Relaxed structures from a DFT study of Sb on Ge's site in free-standing monolayer GeS (puckered)

They can include metastable forms and reference structures, such as a clean host or a free molecule. Learned potentials proposed many of the starting structures, and made any amorphous part.

A slab (Ge49S50Sb, charge -2, net moment 1 μB), relaxed in r2SCAN+rVV10:
100
Lattice="17.6653 0 0 0 23.0312 0 0 0 19" pbc="T T F"
Ge 7.069 13.805 7.74
Ge 10.607 13.805 7.746
Ge 7.064 18.376 7.716
Ge 10.587 18.374 7.719
Ge 0.001 13.803 7.778
Ge 3.531 13.797 7.755
Ge 14.14 13.798 7.767
Ge 14.141 18.447 7.797
Ge 3.517 18.45 7.795
Ge 7.06 22.94 7.839
Ge 10.591 22.928 7.849
Ge 7.086 9.122 7.879
Ge 10.61 9.108 7.888
Ge 0.006 9.185 7.869
Ge 3.574 9.179 7.856
Ge 14.117 9.166 7.888
Ge 17.662 18.484 7.864
Ge 3.544 -0.002 8.026
Ge 0.02 4.541 7.994
Ge 3.486 4.515 8.008
Ge 7.019 4.492 8.021
S 8.824 16.716 7.958
S 5.265 16.788 8.002
S 12.392 16.787 8.004
S 5.324 21.299 8.035
S 12.322 21.275 8.04
Ge 10.684 4.485 8.069
S 1.764 12.191 8.079
S 5.302 12.194 8.058
S 8.839 12.198 8.057
S 12.373 12.193 8.073
S 15.906 12.19 8.088
S 1.751 16.828 8.071
S 15.91 16.827 8.077
S 8.824 21.317 8.065
Ge 14.092 23.001 8.062
Ge 0.006 0.104 8.248
Ge 14.235 4.455 8.167
S 1.794 7.618 8.194
S 5.312 7.564 8.241
S 15.893 7.61 8.234
S 1.729 21.428 8.25
S 5.257 2.912 8.349
S 8.849 2.942 8.297
S 8.845 7.522 8.251
S 12.384 7.542 8.267
S 15.93 21.432 8.264
S 1.736 3.02 8.377
S 12.434 2.896 8.465
S 16.018 2.959 8.638
S 3.532 14.508 10.037
S 7.059 14.513 10.02
S 10.604 14.519 10.024
S 14.134 14.512 10.047
S 7.063 18.985 10.006
S 10.576 18.971 10.007
S 7.081 9.948 10.135
S 10.6 9.943 10.141
S 3.553 9.961 10.136
S 0.002 14.516 10.064
S 3.553 19.07 10.091
S 14.101 19.063 10.094
S 7.085 0.522 10.156
S 10.54 0.493 10.173
S 0.012 9.952 10.153
S 14.128 9.959 10.158
S 0.001 19.061 10.17
S 13.979 0.282 10.344
S 3.621 0.377 10.295
S 3.523 5.337 10.319
S 7.061 5.259 10.303
S 10.615 5.268 10.341
S 0.04 5.489 10.307
Ge 5.297 16.131 10.301
Ge 8.828 16.14 10.269
Ge 12.366 16.137 10.305
Ge 8.825 20.564 10.346
Ge 5.323 20.7 10.336
Ge 12.325 20.691 10.348
S 14.173 5.35 10.404
Ge 1.782 11.56 10.396
Ge 5.317 11.566 10.375
Ge 8.839 11.56 10.373
Ge 12.358 11.564 10.389
Ge 15.906 11.559 10.404
Ge 1.773 16.128 10.35
Ge 15.897 16.129 10.356
Ge 8.821 2.093 10.541
Ge 1.824 7.024 10.547
Ge 1.788 20.685 10.503
Ge 15.87 20.666 10.517
Ge 5.224 2.017 10.613
Ge 5.305 6.889 10.569
Ge 8.828 6.856 10.568
Ge 12.369 6.905 10.596
Ge 15.917 7.024 10.579
S 17.585 0.38 10.65
Ge 12.401 1.944 10.702
Ge 16.194 2.384 11.012
Sb 1.185 2.447 11.284

A slab (Ge49S50Sb, charge -2, net moment 1 μB), relaxed in r2SCAN+rVV10:
100
Lattice="17.6653 0 0 0 23.0312 0 0 0 19" pbc="T T F"
Ge 0.027 4.418 7.737
Ge 10.55 22.836 7.794
Ge 3.503 4.541 7.893
Ge 7.046 4.543 7.947
Ge 7.025 18.306 7.902
Ge 10.551 18.279 7.856
Ge 14.035 22.836 7.857
Ge 7.026 22.913 7.862
Ge 10.683 4.523 7.994
Ge 7.134 9.232 8.01
Ge 10.667 9.178 8.046
Ge 3.587 9.272 8.009
Ge 3.518 13.807 8.04
Ge 7.068 13.801 8.007
Ge 10.622 13.813 8.012
Ge 14.159 13.828 8.046
Ge 3.507 18.408 8.007
Ge 14.104 18.412 7.955
S 12.247 21.161 8.031
Ge 3.506 0.052 8.119
Ge 14.255 4.447 8.094
Ge -0.001 9.215 8.09
Ge 14.185 9.156 8.109
Ge -0.001 13.827 8.071
Ge 17.654 18.517 8.085
S 8.77 21.265 8.107
S 8.857 2.972 8.203
S 8.773 16.655 8.19
S 12.347 16.698 8.178
S 5.27 21.338 8.188
S 15.86 21.281 8.171
Ge 17.624 0.003 8.268
S 12.429 2.912 8.312
S 1.761 3.022 8.31
S 5.283 2.963 8.251
S 8.885 7.6 8.311
S 1.816 7.668 8.294
S 5.35 7.657 8.27
S 5.291 12.194 8.316
S 8.85 12.196 8.302
S 12.402 12.208 8.339
S 5.245 16.726 8.253
S 1.732 16.826 8.344
S 15.919 16.837 8.302
S 1.762 21.403 8.318
S 12.421 7.561 8.381
S 1.756 12.196 8.358
S 15.914 12.207 8.378
S 16.019 2.897 8.48
S 15.947 7.564 8.456
S 13.982 0.306 10.115
S 10.536 0.516 10.087
S 7.082 0.591 10.14
S 0.13 5.358 10.132
S 10.531 18.966 10.121
S 3.602 5.329 10.221
S 7.098 5.264 10.25
S 7.038 19.016 10.169
S 14.055 19.06 10.197
S 10.63 5.22 10.304
S 3.564 9.912 10.328
S 7.101 9.916 10.314
S 10.629 9.912 10.333
S 3.517 14.502 10.327
S 7.049 14.476 10.294
S 10.597 14.51 10.289
S 17.657 14.542 10.349
S 14.134 14.559 10.316
S 3.552 19.097 10.275
S 3.541 0.616 10.36
S 14.172 5.209 10.398
S 0.025 9.909 10.386
S 14.155 9.905 10.389
S 17.638 19.212 10.358
Ge 8.814 20.598 10.414
Ge 12.302 20.654 10.375
Ge 12.414 1.948 10.545
Ge 8.841 2.137 10.463
Ge 8.813 16.117 10.512
Ge 12.347 16.185 10.501
Ge 5.316 20.717 10.481
Ge 15.848 20.925 10.53
S 17.497 0.18 10.583
Ge 5.239 2.141 10.564
Ge 8.866 6.828 10.593
Ge 5.365 6.892 10.559
Ge 1.912 6.951 10.585
Ge 5.331 11.52 10.612
Ge 8.86 11.528 10.598
Ge 12.383 11.526 10.633
Ge 1.766 16.149 10.62
Ge 5.293 16.114 10.559
Ge 15.891 16.193 10.589
Ge 1.795 20.778 10.601
Ge 12.386 6.805 10.665
Ge 15.91 6.81 10.738
Ge 1.798 11.518 10.651
Ge 15.919 11.521 10.668
Ge 16.189 2.153 10.835
Sb 0.971 3.256 11.263

A slab (Ge49S50Sb, charge -2, net moment 1 μB), relaxed in HSE06:
100
Lattice="17.7165 0 0 0 23.2662 0 0 0 19" pbc="T T F"
Ge 10.587 22.999 7.625
Ge 0.068 4.38 7.659
Ge 10.587 18.428 7.685
Ge 7.051 18.46 7.734
Ge 14.071 23.002 7.707
Ge 7.066 23.083 7.701
Ge 3.509 4.519 7.819
Ge 7.083 13.933 7.849
Ge 14.156 18.587 7.808
Ge 7.057 4.539 7.852
Ge 10.729 4.531 7.889
Ge 3.604 9.349 7.887
Ge 7.155 9.307 7.879
Ge 10.692 9.257 7.91
Ge 3.531 13.935 7.886
Ge 10.655 13.949 7.852
Ge 0.006 13.955 7.917
Ge 14.205 13.958 7.887
Ge 3.519 18.591 7.863
Ge -0.002 18.699 7.941
S 12.283 21.32 7.86
S 8.807 21.429 7.941
Ge 3.545 0.008 8.008
Ge 14.317 4.457 8.003
Ge 14.217 9.247 7.97
Ge 0.005 9.304 7.961
S 8.803 16.796 8.006
S 12.399 16.862 8.009
S 5.305 21.509 8.015
S 15.918 21.473 8.019
S 8.893 2.988 8.1
S 8.875 12.333 8.141
S 5.254 16.894 8.088
S 15.976 17.012 8.144
S 12.486 2.928 8.228
S 5.301 2.956 8.191
S 5.37 7.736 8.16
S 8.91 7.678 8.193
S 1.824 7.752 8.183
S 1.765 12.322 8.205
S 5.306 12.319 8.163
S 12.44 12.34 8.178
S 15.966 12.334 8.221
S 1.743 17.001 8.191
S 1.763 21.624 8.183
Ge 17.667 23.259 8.158
S 1.783 3.025 8.328
S 12.453 7.649 8.258
S 15.989 7.66 8.325
S 16.08 2.914 8.435
S 10.579 0.46 9.915
S 10.566 19.108 9.95
S 14.012 0.219 9.966
S 7.141 0.527 9.981
S 0.104 5.439 9.999
S 7.067 19.166 9.996
S 7.122 5.32 10.137
S 3.619 5.399 10.118
S 7.068 14.628 10.127
S 10.632 14.662 10.121
S 14.182 14.709 10.148
S 14.098 19.238 10.052
S 3.567 19.295 10.125
S 10.662 5.28 10.182
S 0.027 10.032 10.242
S 3.577 10.03 10.191
S 7.126 10.04 10.166
S 10.659 10.038 10.18
S 14.195 10.03 10.236
S 3.53 14.651 10.163
S 17.713 14.692 10.186
S 17.695 19.396 10.208
Ge 8.847 20.743 10.245
Ge 12.327 20.821 10.203
S 3.63 0.481 10.262
Ge 8.891 2.077 10.331
S 14.211 5.293 10.28
Ge 8.841 16.273 10.327
Ge 12.388 16.337 10.326
Ge 5.352 20.903 10.311
Ge 12.459 1.87 10.425
Ge 5.39 6.954 10.444
Ge 8.887 11.657 10.435
Ge 5.31 16.269 10.387
Ge 15.942 16.344 10.422
Ge 15.89 21.101 10.37
S 17.553 0.178 10.465
Ge 5.296 2.042 10.475
Ge 8.893 6.886 10.469
Ge 12.411 6.875 10.537
Ge 1.919 7.016 10.464
Ge 1.807 11.64 10.496
Ge 5.351 11.644 10.456
Ge 15.965 11.645 10.509
Ge 12.417 11.653 10.469
Ge 1.777 16.3 10.457
Ge 1.799 20.976 10.457
Ge 15.939 6.909 10.6
Ge 16.203 2.107 10.758
Sb 0.797 3.475 11.375

A slab (Ge49S50Sb, charge +1), relaxed in HSE06:
100
Lattice="17.7165 0 0 0 23.2662 0 0 0 19" pbc="T T F"
Ge 7.126 4.643 8.15
Ge 3.603 4.689 8.148
Ge 10.626 4.63 8.155
Ge 14.126 4.64 8.159
Ge 17.641 4.689 8.154
Ge 3.544 9.249 8.188
Ge 17.704 9.249 8.191
Ge 7.086 9.253 8.186
Ge 10.627 9.263 8.189
Ge 14.165 9.251 8.194
Ge 3.539 13.87 8.223
Ge 7.084 13.874 8.223
Ge 10.627 13.875 8.225
Ge 14.168 13.874 8.228
Ge 17.71 13.87 8.226
Ge 3.537 18.499 8.217
Ge 7.078 18.521 8.22
Ge 10.626 18.539 8.228
Ge 14.173 18.523 8.226
Ge 17.713 18.501 8.221
Ge 3.534 23.174 8.165
Ge 7.083 23.222 8.184
Ge 10.626 23.216 8.187
Ge 14.167 23.222 8.191
Ge 17.715 23.177 8.172
S 5.328 3.036 8.442
S 1.765 3.053 8.381
S 8.864 3.013 8.461
S 12.386 3.011 8.466
S 15.922 3.032 8.453
S 1.766 7.627 8.473
S 5.311 7.625 8.481
S 8.857 7.644 8.477
S 12.394 7.643 8.482
S 15.939 7.624 8.488
S 1.766 12.26 8.525
S 5.312 12.264 8.525
S 8.855 12.266 8.528
S 12.398 12.266 8.532
S 15.938 12.263 8.531
S 1.766 16.904 8.544
S 5.311 16.913 8.545
S 1.767 21.604 8.538
S 5.296 21.625 8.541
S 8.843 21.622 8.52
S 12.407 21.621 8.523
S 15.954 21.625 8.546
S 8.855 16.936 8.554
S 12.397 16.938 8.557
S 15.939 16.915 8.551
S 3.587 0.724 10.502
S 7.088 0.727 10.474
S 10.624 0.698 10.478
S 14.161 0.726 10.481
S 17.664 0.722 10.509
S 3.537 5.307 10.451
S 7.094 5.322 10.458
S 10.625 5.327 10.46
S 14.156 5.32 10.467
S 17.713 5.307 10.456
S 3.538 9.922 10.49
S 7.08 9.926 10.493
S 10.625 9.934 10.499
S 14.17 9.927 10.499
S 17.713 9.922 10.494
S 3.54 14.575 10.526
S 7.084 14.583 10.525
S 10.625 14.589 10.526
S 14.166 14.585 10.53
S 17.711 14.575 10.529
S 3.537 19.249 10.517
S 17.715 19.25 10.522
S 7.077 19.28 10.515
S 10.624 19.3 10.519
S 14.173 19.281 10.521
Sb 1.767 2.366 10.738
Ge 5.401 2.388 10.747
Ge 8.879 2.326 10.768
Ge 12.368 2.325 10.773
Ge 15.85 2.386 10.757
Ge 1.767 6.942 10.759
Ge 5.333 6.931 10.773
Ge 8.866 6.942 10.774
Ge 12.383 6.941 10.779
Ge 15.917 6.93 10.781
Ge 1.767 11.533 10.815
Ge 5.311 11.534 10.816
Ge 8.852 11.538 10.821
Ge 12.397 11.538 10.825
Ge 15.941 11.534 10.822
Ge 1.768 16.174 10.845
Ge 5.31 16.18 10.845
Ge 8.853 16.19 10.849
Ge 15.941 16.18 10.85
Ge 1.768 20.83 10.842
Ge 5.302 20.851 10.842
Ge 8.847 20.896 10.823
Ge 12.402 20.896 10.826
Ge 15.949 20.852 10.847
Ge 12.396 16.19 10.852

A slab (Ge49S50Sb, net moment 1 μB), relaxed in HSE06:
100
Lattice="17.7165 0 0 0 23.2662 0 0 0 19" pbc="T T F"
Ge 7.073 9.22 8.132
Ge 10.597 9.232 8.122
Ge 3.563 9.257 8.119
Ge 14.121 9.275 8.106
Ge 17.7 9.283 8.106
Ge 0.003 13.889 8.092
Ge 3.548 13.897 8.093
Ge 7.088 13.902 8.093
Ge 10.624 13.896 8.092
Ge 14.169 13.888 8.091
Ge 0.005 18.529 8.1
Ge 3.555 18.55 8.094
Ge 7.117 18.535 8.08
Ge 10.656 18.513 8.072
Ge 14.193 18.512 8.081
Ge 7.117 23.132 8.072
Ge 10.656 23.183 8.108
Ge 14.192 23.219 8.147
Ge 3.57 4.612 8.227
Ge 7.044 4.554 8.196
Ge 10.601 4.588 8.165
Ge 14.153 4.605 8.191
Ge 17.644 4.692 8.176
Ge 3.605 23.141 8.151
Ge 0.046 23.174 8.169
S 5.375 21.481 8.321
S 12.376 7.64 8.438
S 1.766 7.671 8.411
S 15.911 7.684 8.408
S 1.776 12.283 8.399
S 5.318 12.293 8.404
S 8.852 12.29 8.401
S 12.393 12.284 8.395
S 15.945 12.279 8.394
S 1.781 16.932 8.394
S 5.326 16.939 8.382
S 8.886 16.907 8.374
S 12.427 16.905 8.383
S 15.957 16.905 8.39
S 1.779 21.542 8.395
S 8.907 21.551 8.379
S 12.438 21.587 8.403
S 15.973 21.611 8.446
S 5.269 2.958 8.535
S 8.837 2.971 8.466
S 12.391 2.995 8.474
S 15.953 3.027 8.534
S 5.3 7.62 8.469
S 8.837 7.618 8.455
S 1.709 3.071 8.557
S 3.614 0.406 10.435
S 7.109 0.556 10.379
S 10.634 0.617 10.411
S 14.158 0.648 10.443
S 17.678 5.46 10.443
S 3.541 9.983 10.407
S 7.078 9.977 10.413
S 10.614 9.979 10.406
S 14.154 9.987 10.4
S 17.708 9.98 10.401
S 0.009 14.601 10.386
S 3.552 14.618 10.383
S 7.093 14.625 10.384
S 10.638 14.605 10.387
S 14.18 14.591 10.387
S 0.008 19.227 10.397
S 7.124 19.227 10.369
S 10.665 19.229 10.366
S 14.19 19.232 10.376
S 3.568 19.259 10.388
S 17.678 0.565 10.532
S 7.067 5.307 10.481
S 10.608 5.313 10.456
S 3.502 5.359 10.495
S 14.154 5.366 10.467
Ge 5.351 20.884 10.64
Ge 8.832 2.183 10.738
Ge 12.359 6.946 10.743
Ge 1.76 7.043 10.717
Ge 15.879 7.043 10.718
Ge 1.769 11.592 10.696
Ge 5.316 11.593 10.702
Ge 8.848 11.589 10.7
Ge 12.381 11.594 10.695
Ge 15.932 11.591 10.693
Ge 1.778 16.219 10.686
Ge 5.323 16.235 10.678
Ge 8.873 16.228 10.675
Ge 12.414 16.205 10.684
Ge 15.951 16.203 10.686
Ge 1.788 20.85 10.693
Ge 8.887 20.828 10.677
Ge 12.423 20.841 10.689
Ge 15.959 20.82 10.725
Ge 5.264 2.053 10.794
Ge 12.38 2.233 10.756
Ge 15.953 2.258 10.815
Ge 5.321 6.937 10.776
Ge 8.839 6.917 10.758
Sb 1.524 2.46 10.928

A slab (Ge49S50Sb, net moment 1 μB), relaxed in HSE06:
100
Lattice="17.7165 0 0 0 23.2662 0 0 0 19" pbc="T T F"
Ge 3.556 9.306 8.148
Ge 7.134 9.299 8.148
Ge 3.538 13.905 8.101
Ge 7.088 13.902 8.1
Ge 10.633 13.911 8.101
Ge 14.169 13.918 8.103
Ge 17.709 13.913 8.102
Ge 3.536 18.55 8.084
Ge 7.066 18.53 8.062
Ge 10.603 18.531 8.055
Ge 14.141 18.555 8.065
Ge 17.703 18.571 8.08
Ge 7.068 23.245 8.14
Ge 10.603 23.211 8.102
Ge 14.142 23.163 8.071
Ge 7.104 4.638 8.224
Ge 10.655 4.623 8.198
Ge 14.212 4.589 8.229
Ge 3.614 4.725 8.212
Ge 14.182 9.246 8.173
Ge 10.659 9.258 8.163
Ge 17.693 9.281 8.16
Ge 3.498 23.206 8.17
Ge 17.654 23.177 8.158
Ge 17.685 4.647 8.262
S 15.886 21.514 8.316
S 1.764 12.301 8.421
S 5.312 12.297 8.415
S 8.864 12.301 8.417
S 12.405 12.308 8.423
S 15.939 12.31 8.426
S 5.3 16.925 8.377
S 8.832 16.923 8.37
S 12.373 16.926 8.362
S 1.76 16.953 8.383
S 15.932 16.959 8.371
S 1.762 21.576 8.391
S 5.286 21.637 8.432
S 8.822 21.612 8.386
S 12.352 21.579 8.365
S 8.867 3.028 8.496
S 12.419 3.004 8.488
S 12.419 7.645 8.499
S 15.956 7.647 8.513
S 1.773 7.696 8.457
S 5.345 7.709 8.454
S 8.88 7.666 8.482
S 15.987 2.99 8.56
S 1.831 3.105 8.58
S 5.304 3.057 8.559
S 10.594 19.251 10.347
S 17.642 0.43 10.446
S 10.623 0.631 10.409
S 14.145 0.573 10.382
S 7.103 0.659 10.441
S -0.001 10.016 10.445
S 3.548 10.012 10.44
S 7.102 10.019 10.439
S 10.642 10.012 10.445
S 3.532 14.633 10.389
S 7.077 14.622 10.39
S 10.62 14.636 10.391
S 17.706 14.65 10.387
S 14.165 14.656 10.388
S 14.134 19.249 10.353
S 3.534 19.25 10.379
S 7.068 19.253 10.356
S 17.692 19.281 10.373
S 3.584 0.577 10.536
S 10.647 5.336 10.493
S 14.188 5.33 10.518
S 0.036 5.381 10.535
S 7.102 5.388 10.505
S 3.576 5.48 10.484
S 14.178 10.009 10.452
Ge 15.907 20.903 10.632
Ge 1.771 11.627 10.724
Ge 5.324 11.626 10.72
Ge 8.875 11.629 10.722
Ge 12.408 11.624 10.728
Ge 15.941 11.628 10.729
Ge 5.307 16.236 10.678
Ge 8.844 16.238 10.676
Ge 1.764 16.252 10.68
Ge 12.385 16.261 10.668
Ge 15.935 16.269 10.672
Ge 5.3 20.841 10.71
Ge 12.37 20.85 10.661
Ge 1.754 20.871 10.685
Ge 8.835 20.862 10.671
Ge 15.987 2.07 10.812
Ge 8.878 2.244 10.769
Ge 12.422 2.196 10.753
Ge 5.311 2.266 10.833
Ge 12.416 6.94 10.799
Ge 8.897 6.969 10.785
Ge 15.934 6.959 10.817
Ge 1.779 7.064 10.761
Ge 5.376 7.063 10.763
Sb 2.025 2.473 10.945

A slab (Ge49S50Sb, charge -1), relaxed in HSE06:
100
Lattice="17.7165 0 0 0 23.2662 0 0 0 19" pbc="T T F"
Ge 3.535 18.541 7.931
Ge 7.096 18.479 7.866
Ge 10.634 18.478 7.866
Ge 14.19 18.533 7.925
Ge 7.096 23.08 7.944
Ge 0.001 13.876 7.996
Ge 3.543 13.879 7.985
Ge 7.088 13.893 7.973
Ge 10.632 13.89 7.973
Ge 14.175 13.876 7.986
Ge 0.001 18.56 7.975
Ge 10.625 23.097 7.958
Ge 7.1 9.2 8.147
Ge 10.614 9.203 8.147
Ge 3.593 9.266 8.137
Ge 14.119 9.268 8.141
Ge 17.709 9.285 8.137
S 8.867 16.836 8.143
S 5.358 21.432 8.149
Ge 3.604 23.155 8.129
Ge 14.126 23.195 8.148
S 1.763 16.923 8.232
S 5.291 16.894 8.179
S 12.435 16.892 8.182
S 15.958 16.917 8.232
S 8.866 21.47 8.174
S 12.379 21.466 8.166
Ge 7.043 4.535 8.283
Ge 10.671 4.538 8.277
Ge 17.668 4.705 8.273
S 1.771 12.269 8.329
S 5.318 12.283 8.318
S 8.859 12.29 8.311
S 12.401 12.28 8.319
S 15.947 12.268 8.33
S 1.75 21.575 8.328
S 15.976 21.61 8.345
Ge 0.017 23.25 8.295
Ge 3.545 4.584 8.382
Ge 14.189 4.555 8.371
S 8.855 2.969 8.511
S 5.32 7.627 8.521
S 8.857 7.603 8.518
S 12.39 7.632 8.518
S 1.795 7.702 8.469
S 15.913 7.702 8.48
S 12.439 2.949 8.632
S 5.264 2.953 8.639
S 1.666 3.097 8.772
S 16.029 3.063 8.79
S 7.102 19.134 10.146
S 10.631 19.142 10.147
S 7.085 14.649 10.24
S 10.638 14.646 10.241
S 3.564 19.219 10.218
S 14.162 19.222 10.211
S 7.125 0.432 10.268
S 10.584 0.439 10.283
S 0.002 14.634 10.267
S 3.543 14.636 10.253
S 14.178 14.631 10.255
S 0.001 19.211 10.267
S 3.656 0.268 10.405
S 14.059 0.32 10.428
S 0 10.037 10.411
S 3.56 10.048 10.405
S 7.094 10.038 10.398
S 10.619 10.04 10.4
S 14.154 10.05 10.41
S 17.712 5.579 10.52
Ge 1.775 16.256 10.527
Ge 5.314 16.268 10.49
Ge 8.863 16.276 10.463
Ge 12.409 16.262 10.493
Ge 15.945 16.253 10.527
Ge 8.862 20.729 10.467
Ge 5.353 20.839 10.46
Ge 12.374 20.84 10.466
S 7.086 5.31 10.564
S 10.627 5.308 10.559
S 3.531 5.42 10.621
S 14.174 5.413 10.617
Ge 1.78 11.656 10.645
Ge 5.335 11.664 10.635
Ge 8.857 11.66 10.628
Ge 12.38 11.665 10.637
Ge 15.936 11.657 10.647
Ge 1.795 20.826 10.591
Ge 15.932 20.818 10.598
S 17.667 0.379 10.693
Ge 8.849 2.009 10.716
Ge 5.273 1.872 10.834
Ge 12.417 1.908 10.836
Ge 8.86 6.908 10.826
Ge 5.362 6.966 10.839
Ge 12.355 6.961 10.835
Ge 1.805 7.127 10.79
Ge 15.888 7.113 10.804
Ge 16.23 2.343 11.076
Sb 1.257 2.466 11.134

A slab (Ge49S50Sb, charge -1), relaxed in HSE06:
100
Lattice="17.7165 0 0 0 23.2662 0 0 0 19" pbc="T T F"
Ge -0.002 13.919 7.936
Ge 3.54 13.923 7.924
Ge 7.085 13.936 7.909
Ge 10.631 13.932 7.909
Ge 14.173 13.918 7.924
Ge 7.096 18.524 7.885
Ge 10.635 18.521 7.885
Ge 14.19 18.573 7.946
Ge 7.097 9.211 8.034
Ge 10.61 9.213 8.034
Ge 3.59 9.279 8.026
Ge 14.116 9.28 8.029
Ge 17.705 9.299 8.027
Ge 3.533 18.586 7.955
Ge 17.714 18.601 8.001
Ge 7.095 23.096 7.967
Ge 10.626 23.115 7.983
S 8.867 16.876 8.138
Ge 7.035 4.53 8.226
Ge 10.666 4.539 8.219
Ge 17.665 4.696 8.211
S 1.769 12.306 8.24
S 5.315 12.321 8.227
S 8.856 12.327 8.219
S 12.399 12.315 8.227
S 15.945 12.304 8.24
S 5.289 16.936 8.176
S 12.434 16.93 8.18
S 1.761 16.964 8.234
S 15.957 16.953 8.233
S 5.358 21.448 8.181
S 8.866 21.489 8.209
S 12.38 21.487 8.202
Ge 3.599 23.166 8.156
Ge 14.128 23.215 8.175
Ge 3.541 4.581 8.322
Ge 14.19 4.553 8.313
Ge 0.017 23.261 8.317
S 5.316 7.64 8.415
S 8.853 7.614 8.411
S 12.388 7.644 8.412
S 1.791 7.716 8.363
S 15.91 7.716 8.374
S 1.748 21.586 8.366
S 15.974 21.628 8.387
S 8.851 2.972 8.481
S 5.257 2.954 8.615
S 12.435 2.957 8.601
S 1.665 3.1 8.741
S 16.027 3.066 8.765
S 0.001 14.634 10.222
S 3.542 14.639 10.206
S 10.636 14.646 10.192
S 14.175 14.63 10.209
S 7.083 14.652 10.191
S 7.103 19.15 10.175
S 10.631 19.159 10.175
S 14.16 19.235 10.242
S 7.124 0.465 10.285
S 10.582 0.477 10.302
S 3.558 10.063 10.293
S 7.092 10.053 10.284
S 10.616 10.053 10.285
S 14.151 10.064 10.297
S 17.714 10.053 10.3
S 3.565 19.235 10.252
S 17.714 19.224 10.301
S 3.659 0.287 10.429
S 14.057 0.366 10.45
S 17.709 5.614 10.441
Ge 8.862 16.273 10.446
S 7.081 5.347 10.49
S 10.623 5.347 10.485
S 3.526 5.457 10.544
S 14.17 5.451 10.542
Ge 1.778 11.669 10.548
Ge 5.333 11.677 10.536
Ge 8.855 11.671 10.529
Ge 12.376 11.677 10.538
Ge 15.932 11.669 10.55
Ge 15.943 16.246 10.514
Ge 1.773 16.252 10.514
Ge 5.314 16.267 10.473
Ge 12.407 16.256 10.478
Ge 8.861 20.745 10.5
Ge 5.354 20.858 10.493
Ge 12.372 20.854 10.501
Ge 1.792 20.839 10.63
Ge 15.929 20.83 10.638
S 17.671 0.417 10.71
Ge 8.845 2.053 10.705
Ge 8.854 6.949 10.73
Ge 5.357 7.006 10.742
Ge 12.353 7.003 10.739
Ge 1.8 7.165 10.69
Ge 15.886 7.152 10.706
Ge 5.268 1.908 10.83
Ge 12.413 1.96 10.827
Ge 16.231 2.382 11.064
Sb 1.259 2.512 11.115

A slab (Ge49S50Sb, charge -2, net moment 1 μB), relaxed in HSE06:
100
Lattice="17.7165 0 0 0 23.2662 0 0 0 19" pbc="T T F"
Ge 0.001 13.948 7.714
Ge 3.539 13.944 7.697
Ge 14.182 13.944 7.694
Ge 7.083 13.953 7.677
Ge 10.637 13.953 7.674
Ge 7.074 18.547 7.699
Ge 10.61 18.543 7.688
Ge 7.111 9.2 7.785
Ge 10.641 9.18 7.787
Ge 14.159 9.237 7.788
Ge 0.009 9.264 7.775
Ge 3.589 9.259 7.768
Ge 3.52 18.635 7.796
Ge 14.18 18.63 7.78
Ge 7.077 23.112 7.822
Ge 10.608 23.096 7.823
Ge 0.029 4.549 7.944
Ge 3.514 4.512 7.947
S 8.84 16.882 7.909
Ge 17.713 18.67 7.86
Ge 7.034 4.47 7.982
Ge 10.726 4.458 8.031
S 1.768 12.333 7.998
S 5.313 12.337 7.978
S 8.863 12.346 7.969
S 12.409 12.337 7.979
S 15.952 12.332 8
S 1.752 17.007 8.048
S 5.267 16.962 7.972
S 12.429 16.962 7.955
S 15.956 17.009 8.043
S 12.346 21.446 8.014
S 5.333 21.48 8.032
S 8.84 21.482 8.046
Ge 3.558 23.223 8.047
Ge 14.274 4.433 8.123
S 1.804 7.701 8.107
S 15.944 7.688 8.141
Ge 14.116 23.179 8.063
S 5.333 7.649 8.159
S 8.872 7.599 8.163
S 12.419 7.616 8.176
Ge 0.002 0.081 8.283
S 8.877 2.931 8.287
S 1.751 3.048 8.333
S 1.728 21.632 8.265
S 15.977 21.629 8.26
S 5.271 2.9 8.352
S 12.476 2.877 8.481
S 16.078 2.966 8.618
S 0.01 10.057 10.046
S 3.564 10.067 10.035
S 7.106 10.059 10.029
S 10.633 10.05 10.025
S 14.169 10.061 10.045
S 3.537 14.644 9.981
S 7.077 14.651 9.958
S 10.635 14.66 9.952
S 14.173 14.651 9.975
S 17.713 14.654 10.001
S 7.079 19.139 9.991
S 10.599 19.12 9.978
S 10.558 0.438 10.143
S 7.111 0.479 10.131
S 3.559 19.249 10.094
S 14.134 19.239 10.077
S 7.087 5.327 10.232
S 3.542 5.415 10.235
S 0.048 5.545 10.226
Ge 8.852 16.281 10.209
Ge 12.401 16.278 10.242
S 17.712 19.237 10.166
S 13.988 0.2 10.347
S 3.654 0.323 10.314
S 10.648 5.335 10.267
S 14.219 5.419 10.321
Ge 1.785 11.663 10.301
Ge 5.335 11.671 10.281
Ge 8.87 11.667 10.272
Ge 12.395 11.667 10.282
Ge 15.948 11.66 10.302
Ge 1.772 16.262 10.309
Ge 5.309 16.266 10.256
Ge 15.937 16.265 10.304
Ge 8.848 20.716 10.323
Ge 5.344 20.874 10.328
Ge 12.343 20.862 10.319
Ge 8.849 2.047 10.518
Ge 8.857 6.922 10.477
Ge 5.327 6.959 10.483
Ge 12.407 6.969 10.503
Ge 1.831 7.088 10.454
Ge 15.974 7.083 10.481
Ge 15.907 20.846 10.503
Ge 1.786 20.864 10.504
Ge 5.253 1.972 10.608
S 17.603 0.364 10.677
Ge 12.42 1.873 10.703
Ge 16.205 2.382 10.987
Sb 1.134 2.426 11.326
